Relaxed structures from a DFT study of the aqueous cleavage of the Sn-O bond of Sn(CH3)(OH)2-OSn(OH)2CH3 (a cluster model of a tin-oxo resist) by water (helped by NH3); 3 further explicit waters, hydrolysis

They can include metastable forms and fragments. Learned potentials proposed many of the starting structures.

The reactants' complex (2 C, 21 H, 1 N, 9 O and 2 Sn atoms, singlet), relaxed in B3LYP-D4 in a continuum of water:
35
pbc="F F F"
C -0.898 2.409 2.971
Sn -0.742 0.682 1.726
O -2.583 0.579 0.75
O -1.33 -1.143 2.446
O -0.001 1.074 -0.195
Sn -0.262 0.139 -2.245
C -0.381 2.078 -3.118
O -0.365 -1.01 -3.963
O 1.585 -0.631 -1.785
O 1.26 0.064 2.06
N 1.473 -2.229 0.481
O -1.307 -2.913 0.339
O -1.8 -0.863 -1.42
O 2.935 0.969 0.078
H -0.593 3.285 2.381
H -1.941 2.517 3.298
H -0.232 2.285 3.836
H -2.804 1.444 0.371
H -0.616 -1.518 2.986
H -1.289 2.572 -2.746
H -0.417 1.974 -4.211
H 0.508 2.647 -2.813
H -0.434 -1.956 -3.761
H 1.966 -1.058 -2.569
H 2.203 -2.925 0.651
H 1.462 0.013 3.007
H 0.925 1.377 -0.134
H 0.531 -2.673 0.462
H 1.48 -1.483 1.218
H -1.412 -2.344 1.142
H -1.467 -2.272 -0.397
H -2.172 -0.347 -0.656
H 2.476 0.63 0.885
H 1.617 -1.746 -0.437
H 2.626 0.372 -0.639

The products' complex (2 C, 21 H, 1 N, 9 O and 2 Sn atoms, singlet), relaxed in B3LYP-D4 in a continuum of water:
35
pbc="F F F"
C -2.416 -1.252 3.175
Sn -1.247 -0.693 1.482
O -0.195 1.037 1.417
O 0.564 -1.734 1.833
O -1.486 -1.639 -0.295
Sn 0.125 1.096 -2.473
C 0.417 2.121 -4.31
O 1.582 -0.179 -1.925
O -0.097 2.359 -0.938
O 1.218 -2.596 -0.695
N -2.868 0.684 0.591
O 2.448 0.088 2.113
O -1.482 -0.091 -2.531
O 3.463 0.953 -0.259
H -1.878 -2.018 3.749
H -3.378 -1.643 2.815
H -2.579 -0.355 3.789
H 0.725 0.904 1.719
H 0.448 -2.443 2.484
H 0.548 1.375 -5.105
H -0.47 2.74 -4.505
H 1.313 2.749 -4.217
H 2.267 0.259 -1.359
H -0.134 1.869 -0.073
H 1.354 -1.731 -1.157
H 1.13 -2.349 0.256
H -2.537 1.1 -0.284
H -3.111 1.453 1.223
H -3.732 0.177 0.381
H 2.863 0.115 2.988
H 1.842 -0.707 2.104
H -1.526 -0.653 -1.713
H -0.689 -2.171 -0.499
H 4.335 0.56 -0.411
H 3.181 0.618 0.628
